Relaxed structures from a DFT study of P at the Σ11 (113)[1-10] symmetric tilt grain boundary in fcc Ir

They can include metastable forms and reference structures, such as a clean host or a free molecule. Learned potentials proposed many of the starting structures, and made any amorphous part.

A periodic cell (153 Ir and 1 P atoms), relaxed in r2SCAN with the first 21 atoms held:
154
Lattice="9.5158 -4.5086 0 0 9.0173 0 0 0 25.7641" pbc="T T T"
Ir 7.477 -2.276 0
Ir 0.68 2.233 0
Ir 3.399 2.233 0
Ir 6.117 2.233 0
Ir 8.836 2.233 0
Ir 2.039 6.741 0
Ir 4.758 6.741 0
Ir 2.039 0.203 1.291
Ir 4.758 0.203 1.291
Ir 7.477 0.203 1.291
Ir 0.68 4.712 1.291
Ir 3.399 4.712 1.291
Ir 6.117 4.712 1.291
Ir 8.836 4.712 1.291
Ir 2.039 0.203 24.473
Ir 4.758 0.203 24.473
Ir 7.477 0.203 24.473
Ir 0.68 4.712 24.473
Ir 3.399 4.712 24.473
Ir 6.117 4.712 24.473
Ir 8.836 4.712 24.473
Ir 6.121 -1.837 2.349
Ir 8.839 -1.839 2.344
Ir 2.042 2.67 2.344
Ir 4.76 2.669 2.343
Ir 7.477 2.671 2.349
Ir 0.681 7.179 2.344
Ir 3.402 7.178 2.344
Ir 0.678 0.62 3.558
Ir 3.397 0.62 3.558
Ir 6.116 0.621 3.561
Ir 8.835 0.621 3.56
Ir 2.038 5.129 3.56
Ir 4.756 5.129 3.56
Ir 7.476 5.129 3.561
Ir 4.757 -1.437 4.698
Ir 7.482 -1.436 4.705
Ir 0.682 3.072 4.697
Ir 3.394 3.074 4.697
Ir 6.11 3.072 4.705
Ir 8.837 3.072 4.698
Ir 2.039 7.581 4.699
Ir 8.84 -3.482 5.866
Ir 2.041 1.026 5.872
Ir 4.757 1.025 5.865
Ir 7.479 1.024 5.867
Ir 0.682 5.533 5.872
Ir 3.399 5.534 5.873
Ir 6.118 5.535 5.867
Ir 3.398 -1.025 7.024
Ir 6.115 -1.027 7.019
Ir 8.835 -1.024 7.021
Ir 2.038 3.486 7.029
Ir 4.757 3.484 7.02
Ir 7.475 3.48 7.017
Ir 0.678 7.992 7.023
Ir 7.479 -3.073 8.189
Ir 0.686 1.442 8.194
Ir 3.394 1.441 8.195
Ir 6.117 1.436 8.19
Ir 8.837 1.441 8.193
Ir 4.759 5.948 8.194
Ir 2.041 5.955 8.2
Ir 2.04 -0.615 9.338
Ir 4.76 -0.609 9.32
Ir 7.476 -0.617 9.324
Ir 0.689 3.881 9.342
Ir 3.391 3.882 9.343
Ir 6.12 3.892 9.323
Ir 8.835 3.902 9.319
Ir 6.109 -2.667 10.541
Ir 8.845 -2.662 10.54
Ir 4.746 1.847 10.537
Ir 7.482 1.841 10.539
Ir 2.039 1.871 10.593
Ir 0.678 6.331 10.571
Ir 3.395 6.328 10.572
P 2.032 4.566 11.482
Ir 0.664 -0.2 11.59
Ir 3.413 -0.2 11.591
Ir 6.114 -0.197 11.591
Ir 8.816 -0.235 11.601
Ir 4.779 4.274 11.6
Ir 7.478 4.31 11.591
Ir 4.768 -2.241 12.892
Ir 7.469 -2.244 12.887
Ir 0.644 2.222 12.887
Ir 3.441 2.222 12.888
Ir 6.13 2.265 12.886
Ir 8.831 2.267 12.892
Ir 2.041 6.865 12.907
Ir 2.041 4.324 13.845
Ir 0.673 -0.193 14.18
Ir 3.412 -0.194 14.181
Ir 6.119 -0.202 14.176
Ir 8.847 -0.206 14.168
Ir 4.753 4.303 14.166
Ir 7.48 4.308 14.177
Ir 6.117 -2.674 15.227
Ir 8.842 -2.664 15.239
Ir 4.754 1.845 15.239
Ir 7.48 1.833 15.226
Ir 2.04 1.867 15.191
Ir 0.69 6.336 15.206
Ir 3.39 6.335 15.208
Ir 2.042 -0.623 16.435
Ir 4.757 -0.624 16.439
Ir 7.477 -0.619 16.436
Ir 0.696 3.89 16.421
Ir 3.386 3.89 16.42
Ir 6.12 3.889 16.436
Ir 8.842 3.885 16.438
Ir 7.48 -3.074 17.577
Ir 0.686 1.439 17.57
Ir 3.394 1.438 17.57
Ir 6.115 1.434 17.576
Ir 8.84 1.436 17.567
Ir 2.039 5.943 17.56
Ir 4.756 5.945 17.567
Ir 3.399 -1.027 18.744
Ir 6.118 -1.027 18.744
Ir 8.843 -1.024 18.733
Ir 2.04 3.485 18.734
Ir 4.753 3.485 18.733
Ir 7.479 3.482 18.743
Ir 0.681 7.99 18.743
Ir 8.84 -3.485 19.897
Ir 2.041 1.024 19.894
Ir 4.758 1.024 19.897
Ir 7.479 1.023 19.896
Ir 0.683 5.533 19.893
Ir 3.4 5.532 19.893
Ir 6.119 5.531 19.895
Ir 4.761 -1.44 21.066
Ir 7.486 -1.438 21.057
Ir 0.684 3.07 21.067
Ir 3.399 3.07 21.066
Ir 6.113 3.071 21.057
Ir 8.837 3.069 21.066
Ir 2.042 7.578 21.068
Ir 0.681 0.618 22.205
Ir 3.4 0.618 22.206
Ir 6.118 0.617 22.203
Ir 8.838 0.618 22.204
Ir 2.041 5.127 22.204
Ir 4.758 5.128 22.204
Ir 7.478 5.127 22.203
Ir 6.121 -1.838 23.42
Ir 8.838 -1.839 23.42
Ir 2.041 2.67 23.42
Ir 4.761 2.67 23.419
Ir 7.478 2.67 23.419
Ir 0.681 7.178 23.42
Ir 3.401 7.179 23.42

A periodic cell (153 Ir and 1 P atoms), relaxed in r2SCAN with the first 21 atoms held:
154
Lattice="9.5158 -4.5086 0 0 9.0173 0 0 0 25.7641" pbc="T T T"
Ir 7.477 -2.276 0
Ir 0.68 2.233 0
Ir 3.399 2.233 0
Ir 6.117 2.233 0
Ir 8.836 2.233 0
Ir 2.039 6.741 0
Ir 4.758 6.741 0
Ir 2.039 0.203 1.291
Ir 4.758 0.203 1.291
Ir 7.477 0.203 1.291
Ir 0.68 4.712 1.291
Ir 3.399 4.712 1.291
Ir 6.117 4.712 1.291
Ir 8.836 4.712 1.291
Ir 2.039 0.203 24.473
Ir 4.758 0.203 24.473
Ir 7.477 0.203 24.473
Ir 0.68 4.712 24.473
Ir 3.399 4.712 24.473
Ir 6.117 4.712 24.473
Ir 8.836 4.712 24.473
Ir 6.119 -1.839 2.339
Ir 8.839 -1.838 2.34
Ir 2.042 2.668 2.341
Ir 4.76 2.67 2.34
Ir 7.479 2.669 2.338
Ir 0.682 7.177 2.338
Ir 3.401 7.177 2.34
Ir 0.677 0.619 3.552
Ir 3.398 0.618 3.552
Ir 6.109 0.619 3.563
Ir 8.836 0.618 3.554
Ir 2.039 5.126 3.557
Ir 4.757 5.126 3.554
Ir 7.483 5.128 3.563
Ir 4.756 -1.44 4.685
Ir 7.472 -1.438 4.687
Ir 0.678 3.069 4.692
Ir 3.399 3.069 4.692
Ir 6.12 3.071 4.686
Ir 8.836 3.068 4.686
Ir 2.038 7.577 4.692
Ir 8.834 -3.485 5.856
Ir 2.041 1.023 5.862
Ir 4.762 1.023 5.857
Ir 7.478 1.025 5.86
Ir 0.679 5.531 5.861
Ir 3.402 5.53 5.861
Ir 6.119 5.533 5.861
Ir 3.396 -1.024 7.003
Ir 6.112 -1.039 7.018
Ir 8.829 -1.03 7.005
Ir 2.037 3.482 7.027
Ir 4.763 3.479 7.005
Ir 7.48 3.47 7.017
Ir 0.679 7.993 7.003
Ir 7.483 -3.075 8.186
Ir 0.69 1.44 8.177
Ir 3.389 1.439 8.177
Ir 6.111 1.434 8.186
Ir 8.839 1.438 8.182
Ir 2.04 5.944 8.188
Ir 4.756 5.946 8.182
Ir 2.04 -0.634 9.293
Ir 4.739 -0.61 9.312
Ir 7.472 -0.619 9.319
Ir 0.662 3.891 9.293
Ir 3.417 3.89 9.292
Ir 6.125 3.887 9.319
Ir 8.857 3.899 9.313
Ir 6.108 -2.672 10.544
Ir 8.836 -2.658 10.501
Ir 4.752 1.85 10.501
Ir 7.481 1.838 10.544
Ir 0.684 6.335 10.555
Ir 3.39 6.333 10.556
P 2.044 1.719 11.192
Ir 2.039 4.149 11.523
Ir 0.677 -0.187 11.562
Ir 3.401 -0.192 11.564
Ir 6.107 -0.206 11.585
Ir 8.837 -0.219 11.577
Ir 4.757 4.288 11.577
Ir 7.486 4.303 11.585
Ir 4.762 -2.242 12.891
Ir 7.479 -2.225 12.895
Ir 6.121 2.283 12.896
Ir 8.838 2.266 12.889
Ir 2.042 6.789 12.894
Ir 0.629 2.3 12.958
Ir 3.456 2.301 12.959
Ir 0.68 -0.201 14.174
Ir 3.404 -0.201 14.175
Ir 6.119 -0.191 14.17
Ir 8.828 -0.179 14.173
Ir 2.041 4.338 14.169
Ir 4.772 4.329 14.173
Ir 7.48 4.318 14.17
Ir 6.122 -2.655 15.238
Ir 2.04 1.839 15.249
Ir 7.473 1.854 15.238
Ir 0.68 6.355 15.22
Ir 3.4 6.355 15.22
Ir 8.824 -2.671 15.261
Ir 4.773 1.837 15.261
Ir 2.041 -0.614 16.444
Ir 4.762 -0.614 16.445
Ir 7.479 -0.61 16.445
Ir 0.682 3.897 16.443
Ir 3.399 3.897 16.442
Ir 6.119 3.899 16.444
Ir 8.836 3.894 16.444
Ir 7.474 -3.064 17.59
Ir 0.679 1.443 17.584
Ir 3.4 1.442 17.583
Ir 6.123 1.445 17.591
Ir 8.838 1.443 17.583
Ir 2.04 5.955 17.579
Ir 4.758 5.952 17.583
Ir 2.041 3.49 18.75
Ir 4.757 3.489 18.75
Ir 0.681 7.998 18.75
Ir 3.399 -1.02 18.751
Ir 6.118 -1.019 18.753
Ir 8.839 -1.02 18.75
Ir 7.478 3.489 18.753
Ir 8.838 -3.48 19.905
Ir 2.041 1.03 19.903
Ir 4.76 1.029 19.904
Ir 7.479 1.029 19.905
Ir 0.682 5.539 19.902
Ir 3.401 5.539 19.901
Ir 6.119 5.538 19.903
Ir 4.761 -1.436 21.073
Ir 7.48 -1.435 21.072
Ir 0.683 3.073 21.071
Ir 3.4 3.074 21.071
Ir 6.119 3.073 21.073
Ir 8.838 3.073 21.072
Ir 2.041 7.583 21.07
Ir 0.68 0.621 22.209
Ir 3.4 0.621 22.21
Ir 6.12 0.621 22.209
Ir 8.838 0.621 22.21
Ir 2.039 5.131 22.208
Ir 4.758 5.13 22.21
Ir 7.476 5.129 22.21
Ir 6.119 -1.838 23.424
Ir 8.839 -1.837 23.423
Ir 2.042 2.671 23.423
Ir 4.759 2.671 23.422
Ir 7.479 2.672 23.425
Ir 0.682 7.18 23.422
Ir 3.4 7.18 23.422

A periodic cell (153 Ir and 1 P atoms), relaxed in r2SCAN with the first 21 atoms held:
154
Lattice="9.5158 -4.5086 0 0 9.0173 0 0 0 25.7641" pbc="T T T"
Ir 7.477 -2.276 0
Ir 0.68 2.233 0
Ir 3.399 2.233 0
Ir 6.117 2.233 0
Ir 8.836 2.233 0
Ir 2.039 6.741 0
Ir 4.758 6.741 0
Ir 2.039 0.203 1.291
Ir 4.758 0.203 1.291
Ir 7.477 0.203 1.291
Ir 0.68 4.712 1.291
Ir 3.399 4.712 1.291
Ir 6.117 4.712 1.291
Ir 8.836 4.712 1.291
Ir 2.039 0.203 24.473
Ir 4.758 0.203 24.473
Ir 7.477 0.203 24.473
Ir 0.68 4.712 24.473
Ir 3.399 4.712 24.473
Ir 6.117 4.712 24.473
Ir 8.836 4.712 24.473
Ir 6.119 -1.84 2.343
Ir 2.043 2.669 2.34
Ir 4.758 2.669 2.338
Ir 0.682 7.177 2.342
Ir 3.401 7.177 2.344
Ir 8.845 -1.838 2.355
Ir 7.472 2.67 2.355
Ir 0.68 0.619 3.553
Ir 3.398 0.615 3.559
Ir 6.115 0.618 3.553
Ir 8.836 0.62 3.558
Ir 2.039 5.125 3.559
Ir 4.756 5.125 3.56
Ir 7.475 5.128 3.558
Ir 4.759 -1.441 4.696
Ir 7.475 -1.442 4.696
Ir 0.678 3.072 4.694
Ir 3.398 3.07 4.691
Ir 6.117 3.071 4.692
Ir 8.837 3.067 4.695
Ir 2.038 7.576 4.696
Ir 8.84 -3.486 5.866
Ir 2.046 1.026 5.864
Ir 4.754 1.025 5.865
Ir 7.474 1.02 5.868
Ir 0.684 5.537 5.869
Ir 3.401 5.529 5.879
Ir 6.116 5.536 5.871
Ir 3.397 -1.033 7.023
Ir 6.117 -1.015 7.011
Ir 8.837 -1.023 7.011
Ir 2.047 3.466 7.014
Ir 4.754 3.467 7.014
Ir 7.475 3.485 7.007
Ir 0.677 8.007 7.009
Ir 7.478 -3.067 8.18
Ir 0.699 1.446 8.187
Ir 3.402 1.438 8.198
Ir 6.1 1.445 8.187
Ir 8.837 1.443 8.18
Ir 2.047 5.921 8.197
Ir 4.749 5.909 8.201
Ir 2.031 -0.614 9.329
Ir 4.766 -0.618 9.329
Ir 7.474 -0.618 9.32
Ir 0.67 3.887 9.31
Ir 6.144 3.884 9.308
Ir 8.84 3.891 9.321
P 3.347 4.269 9.496
Ir 6.12 -2.681 10.534
Ir 8.834 -2.668 10.536
Ir 2.033 1.824 10.53
Ir 4.762 1.822 10.526
Ir 7.475 1.838 10.535
Ir 0.671 6.342 10.537
Ir 3.397 6.402 10.572
Ir 4.755 4.28 11.539
Ir 0.677 -0.203 11.595
Ir 3.396 -0.155 11.61
Ir 6.118 -0.205 11.594
Ir 8.833 -0.206 11.589
Ir 2.029 4.287 11.559
Ir 7.477 4.303 11.589
Ir 4.76 -2.229 12.889
Ir 7.471 -2.215 12.871
Ir 0.678 2.291 12.883
Ir 3.401 2.29 12.858
Ir 6.121 2.292 12.88
Ir 8.844 2.293 12.872
Ir 2.04 6.789 12.893
Ir 0.682 -0.193 14.173
Ir 3.4 -0.202 14.176
Ir 6.118 -0.194 14.173
Ir 8.839 -0.196 14.173
Ir 2.045 4.315 14.169
Ir 4.754 4.314 14.159
Ir 7.476 4.313 14.171
Ir 6.117 -2.665 15.222
Ir 8.835 -2.664 15.22
Ir 2.039 1.844 15.221
Ir 4.759 1.845 15.219
Ir 7.478 1.844 15.219
Ir 0.68 6.354 15.223
Ir 3.4 6.351 15.223
Ir 2.041 -0.613 16.44
Ir 4.76 -0.613 16.439
Ir 7.477 -0.612 16.438
Ir 0.682 3.896 16.436
Ir 3.402 3.894 16.439
Ir 6.117 3.896 16.433
Ir 8.838 3.897 16.438
Ir 7.478 -3.066 17.575
Ir 0.68 1.444 17.574
Ir 3.399 1.443 17.575
Ir 6.117 1.444 17.574
Ir 8.835 1.443 17.575
Ir 2.039 5.953 17.576
Ir 4.759 5.954 17.575
Ir 3.399 -1.021 18.747
Ir 6.119 -1.021 18.747
Ir 8.838 -1.021 18.745
Ir 2.041 3.488 18.742
Ir 4.757 3.488 18.741
Ir 7.476 3.488 18.744
Ir 0.68 7.996 18.747
Ir 8.839 -3.48 19.897
Ir 2.041 1.029 19.897
Ir 4.76 1.03 19.897
Ir 7.478 1.029 19.896
Ir 0.681 5.537 19.897
Ir 3.4 5.537 19.897
Ir 6.119 5.537 19.897
Ir 4.76 -1.436 21.068
Ir 7.479 -1.435 21.068
Ir 0.682 3.074 21.068
Ir 3.401 3.073 21.069
Ir 6.12 3.074 21.069
Ir 8.838 3.073 21.068
Ir 2.04 7.582 21.068
Ir 0.68 0.621 22.206
Ir 3.4 0.621 22.206
Ir 6.118 0.621 22.205
Ir 8.837 0.621 22.206
Ir 2.04 5.13 22.206
Ir 4.759 5.13 22.206
Ir 7.477 5.13 22.206
Ir 6.119 -1.837 23.42
Ir 8.838 -1.838 23.422
Ir 2.041 2.671 23.421
Ir 4.761 2.671 23.421
Ir 7.479 2.67 23.423
Ir 0.683 7.18 23.419
Ir 3.4 7.179 23.422

A periodic cell (153 Ir and 1 P atoms), relaxed in r2SCAN with the first 21 atoms held:
154
Lattice="9.5158 -4.5086 0 0 9.0173 0 0 0 25.7641" pbc="T T T"
Ir 7.477 -2.276 0
Ir 0.68 2.233 0
Ir 3.399 2.233 0
Ir 6.117 2.233 0
Ir 8.836 2.233 0
Ir 2.039 6.741 0
Ir 4.758 6.741 0
Ir 2.039 0.203 1.291
Ir 4.758 0.203 1.291
Ir 7.477 0.203 1.291
Ir 0.68 4.712 1.291
Ir 3.399 4.712 1.291
Ir 6.117 4.712 1.291
Ir 8.836 4.712 1.291
Ir 2.039 0.203 24.473
Ir 4.758 0.203 24.473
Ir 7.477 0.203 24.473
Ir 0.68 4.712 24.473
Ir 3.399 4.712 24.473
Ir 6.117 4.712 24.473
Ir 8.836 4.712 24.473
Ir 6.12 -1.841 2.341
Ir 8.839 -1.84 2.344
Ir 2.041 2.669 2.342
Ir 4.759 2.669 2.343
Ir 7.477 2.669 2.343
Ir 0.68 7.176 2.342
Ir 3.4 7.176 2.344
Ir 0.678 0.617 3.556
Ir 3.397 0.617 3.554
Ir 6.115 0.617 3.554
Ir 8.829 0.617 3.559
Ir 2.037 5.126 3.558
Ir 4.755 5.126 3.556
Ir 7.477 5.126 3.557
Ir 4.756 -1.442 4.693
Ir 7.474 -1.441 4.691
Ir 0.677 3.067 4.693
Ir 3.397 3.066 4.696
Ir 6.113 3.067 4.695
Ir 8.83 3.065 4.691
Ir 2.036 7.574 4.692
Ir 8.833 -3.49 5.862
Ir 2.04 1.018 5.863
Ir 4.755 1.019 5.864
Ir 7.469 1.021 5.872
Ir 0.677 5.526 5.863
Ir 3.397 5.523 5.865
Ir 6.116 5.526 5.866
Ir 3.397 -1.031 7.013
Ir 6.112 -1.032 7.009
Ir 8.828 -1.031 7.016
Ir 2.033 3.475 7.017
Ir 4.755 3.476 7.022
Ir 7.471 3.479 7.017
Ir 0.674 7.984 7.003
Ir 7.472 -3.084 8.189
Ir 0.66 1.425 8.159
Ir 3.395 1.434 8.188
Ir 6.114 1.431 8.187
Ir 8.829 1.426 8.185
Ir 2.033 5.934 8.181
Ir 4.759 5.938 8.185
Ir 2.031 -0.634 9.3
Ir 4.76 -0.625 9.316
Ir 7.466 -0.634 9.334
Ir 0.674 3.876 9.326
Ir 3.401 3.868 9.342
Ir 6.112 3.874 9.339
Ir 8.838 3.87 9.328
Ir 6.12 -2.666 10.537
Ir 8.833 -2.672 10.533
Ir 2.013 1.835 10.5
Ir 7.46 1.835 10.54
Ir 0.667 6.348 10.525
Ir 3.392 6.299 10.501
Ir 4.731 1.855 10.621
Ir 3.392 -0.289 11.551
Ir 0.672 -0.218 11.589
Ir 6.118 -0.205 11.6
Ir 8.843 -0.211 11.595
Ir 2.043 4.341 11.603
Ir 4.749 4.341 11.616
Ir 7.477 4.304 11.593
P 3.187 1.741 12.645
Ir 4.774 -2.23 12.882
Ir 7.491 -2.233 12.884
Ir 0.796 2.275 12.901
Ir 6.132 2.299 12.909
Ir 8.831 2.277 12.886
Ir 2.031 6.78 12.879
Ir 0.703 -0.181 14.179
Ir 6.112 -0.168 14.174
Ir 8.856 -0.192 14.171
Ir 3.405 -0.145 14.163
Ir 2.06 4.348 14.177
Ir 4.755 4.338 14.167
Ir 7.485 4.323 14.173
Ir 8.844 -2.651 15.225
Ir 6.129 -2.645 15.231
Ir 4.78 1.873 15.242
Ir 7.483 1.855 15.233
Ir 0.683 6.368 15.237
Ir 3.407 6.357 15.236
Ir 2.031 1.865 15.284
Ir 2.052 -0.604 16.445
Ir 4.76 -0.6 16.437
Ir 7.478 -0.616 16.431
Ir 0.686 3.906 16.441
Ir 3.409 3.899 16.424
Ir 6.126 3.905 16.436
Ir 8.851 3.892 16.433
Ir 7.484 -3.059 17.578
Ir 8.839 1.449 17.582
Ir 0.678 1.45 17.593
Ir 3.405 1.455 17.585
Ir 6.126 1.452 17.585
Ir 2.043 5.96 17.581
Ir 4.766 5.961 17.579
Ir 3.406 -1.013 18.748
Ir 8.839 -1.01 18.748
Ir 4.765 3.495 18.749
Ir 7.484 3.498 18.749
Ir 6.12 -1.013 18.753
Ir 2.044 3.494 18.752
Ir 0.688 8.003 18.753
Ir 8.846 -3.473 19.891
Ir 2.046 1.033 19.905
Ir 4.763 1.033 19.906
Ir 7.476 1.036 19.889
Ir 0.685 5.542 19.902
Ir 3.404 5.541 19.899
Ir 6.124 5.542 19.898
Ir 4.764 -1.432 21.071
Ir 7.482 -1.431 21.069
Ir 0.685 3.079 21.071
Ir 3.405 3.076 21.07
Ir 6.122 3.079 21.07
Ir 8.839 3.078 21.07
Ir 2.044 7.585 21.072
Ir 0.681 0.624 22.208
Ir 3.401 0.625 22.208
Ir 6.123 0.625 22.209
Ir 8.838 0.625 22.207
Ir 2.042 5.133 22.207
Ir 4.76 5.133 22.207
Ir 7.48 5.134 22.208
Ir 6.122 -1.837 23.42
Ir 8.839 -1.835 23.419
Ir 2.042 2.673 23.423
Ir 4.762 2.672 23.423
Ir 7.479 2.673 23.419
Ir 0.681 7.181 23.421
Ir 3.402 7.181 23.421

A periodic cell (154 Ir and 1 P atoms), relaxed in r2SCAN with the first 21 atoms held:
155
Lattice="9.5158 -4.5086 0 0 9.0173 0 0 0 25.7641" pbc="T T T"
Ir 7.477 -2.276 0
Ir 0.68 2.233 0
Ir 3.399 2.233 0
Ir 6.117 2.233 0
Ir 8.836 2.233 0
Ir 2.039 6.741 0
Ir 4.758 6.741 0
Ir 2.039 0.203 1.291
Ir 4.758 0.203 1.291
Ir 7.477 0.203 1.291
Ir 0.68 4.712 1.291
Ir 3.399 4.712 1.291
Ir 6.117 4.712 1.291
Ir 8.836 4.712 1.291
Ir 2.039 0.203 24.473
Ir 4.758 0.203 24.473
Ir 7.477 0.203 24.473
Ir 0.68 4.712 24.473
Ir 3.399 4.712 24.473
Ir 6.117 4.712 24.473
Ir 8.836 4.712 24.473
Ir 6.12 -1.839 2.334
Ir 8.838 -1.838 2.337
Ir 2.041 2.67 2.335
Ir 4.76 2.671 2.337
Ir 7.478 2.67 2.335
Ir 0.681 7.18 2.336
Ir 3.401 7.179 2.335
Ir 0.679 0.624 3.548
Ir 3.397 0.624 3.549
Ir 6.116 0.622 3.545
Ir 8.836 0.623 3.546
Ir 2.038 5.132 3.549
Ir 4.755 5.133 3.546
Ir 7.476 5.132 3.545
Ir 4.757 -1.433 4.68
Ir 7.478 -1.433 4.679
Ir 0.68 3.077 4.683
Ir 3.397 3.077 4.683
Ir 6.115 3.075 4.679
Ir 8.835 3.075 4.68
Ir 2.038 7.584 4.68
Ir 8.84 -3.478 5.85
Ir 2.04 1.03 5.848
Ir 4.757 1.032 5.85
Ir 7.479 1.031 5.846
Ir 0.682 5.54 5.85
Ir 3.399 5.54 5.849
Ir 6.118 5.539 5.845
Ir 3.4 -1.02 6.995
Ir 6.126 -1.019 6.98
Ir 8.837 -1.016 6.997
Ir 2.038 3.488 7
Ir 4.755 3.491 6.997
Ir 7.466 3.49 6.982
Ir 0.676 7.997 6.995
Ir 7.473 -3.061 8.161
Ir 0.68 1.442 8.169
Ir 3.4 1.442 8.168
Ir 6.122 1.448 8.161
Ir 8.833 1.444 8.162
Ir 2.039 5.947 8.159
Ir 4.761 5.953 8.162
Ir 2.04 -0.626 9.276
Ir 4.778 -0.606 9.271
Ir 7.477 -0.605 9.298
Ir 0.676 3.894 9.309
Ir 3.404 3.894 9.309
Ir 6.119 3.904 9.299
Ir 8.82 3.903 9.271
Ir 6.121 -2.646 10.517
Ir 8.807 -2.65 10.493
Ir 2.038 1.87 10.466
Ir 4.784 1.859 10.493
Ir 7.47 1.864 10.518
Ir 0.673 6.34 10.49
Ir 3.402 6.338 10.489
Ir 3.487 -0.293 11.544
Ir 0.589 8.726 11.546
Ir 6.125 -0.18 11.577
Ir 8.813 -0.164 11.564
Ir 4.779 4.345 11.565
Ir 7.468 4.33 11.578
Ir 2.038 4.355 11.568
Ir 4.791 -2.254 12.879
Ir 7.474 -2.219 12.88
P 2.04 0.782 12.888
Ir 6.125 2.289 12.88
Ir 8.809 2.253 12.88
Ir 0.574 2.446 12.878
Ir 3.509 2.443 12.88
Ir 2.042 6.722 12.88
Ir 3.493 -0.299 14.22
Ir 6.129 -0.182 14.185
Ir 8.817 -0.167 14.199
Ir 4.783 4.341 14.198
Ir 7.471 4.326 14.185
Ir 2.041 4.352 14.195
Ir 0.592 8.716 14.221
Ir 6.123 -2.648 15.245
Ir 7.473 1.861 15.245
Ir 8.809 -2.653 15.268
Ir 2.04 1.867 15.296
Ir 4.787 1.855 15.269
Ir 0.675 6.333 15.275
Ir 3.405 6.334 15.274
Ir 2.04 -0.628 16.487
Ir 4.777 -0.607 16.493
Ir 7.478 -0.606 16.464
Ir 0.676 3.891 16.454
Ir 3.405 3.892 16.453
Ir 6.119 3.902 16.465
Ir 8.818 3.902 16.492
Ir 7.474 -3.062 17.601
Ir 0.679 1.44 17.594
Ir 3.4 1.44 17.595
Ir 6.122 1.446 17.602
Ir 8.834 1.443 17.601
Ir 2.04 5.945 17.604
Ir 4.762 5.951 17.601
Ir 3.403 -1.023 18.769
Ir 6.128 -1.021 18.782
Ir 8.839 -1.019 18.767
Ir 2.04 3.485 18.764
Ir 4.757 3.49 18.766
Ir 7.469 3.487 18.783
Ir 0.678 7.993 18.769
Ir 8.84 -3.479 19.913
Ir 2.041 1.029 19.914
Ir 4.758 1.03 19.913
Ir 7.479 1.029 19.918
Ir 0.682 5.539 19.913
Ir 3.4 5.539 19.913
Ir 6.118 5.538 19.917
Ir 4.761 -1.436 21.084
Ir 7.481 -1.436 21.085
Ir 0.683 3.074 21.08
Ir 3.4 3.074 21.08
Ir 6.117 3.073 21.084
Ir 8.838 3.073 21.084
Ir 2.041 7.582 21.084
Ir 0.681 0.622 22.215
Ir 3.4 0.622 22.215
Ir 6.118 0.621 22.218
Ir 8.839 0.622 22.218
Ir 2.041 5.13 22.215
Ir 4.758 5.13 22.218
Ir 7.478 5.129 22.218
Ir 6.12 -1.838 23.429
Ir 8.838 -1.838 23.427
Ir 2.041 2.671 23.428
Ir 4.759 2.67 23.427
Ir 7.478 2.671 23.429
Ir 0.682 7.179 23.428
Ir 3.4 7.18 23.428
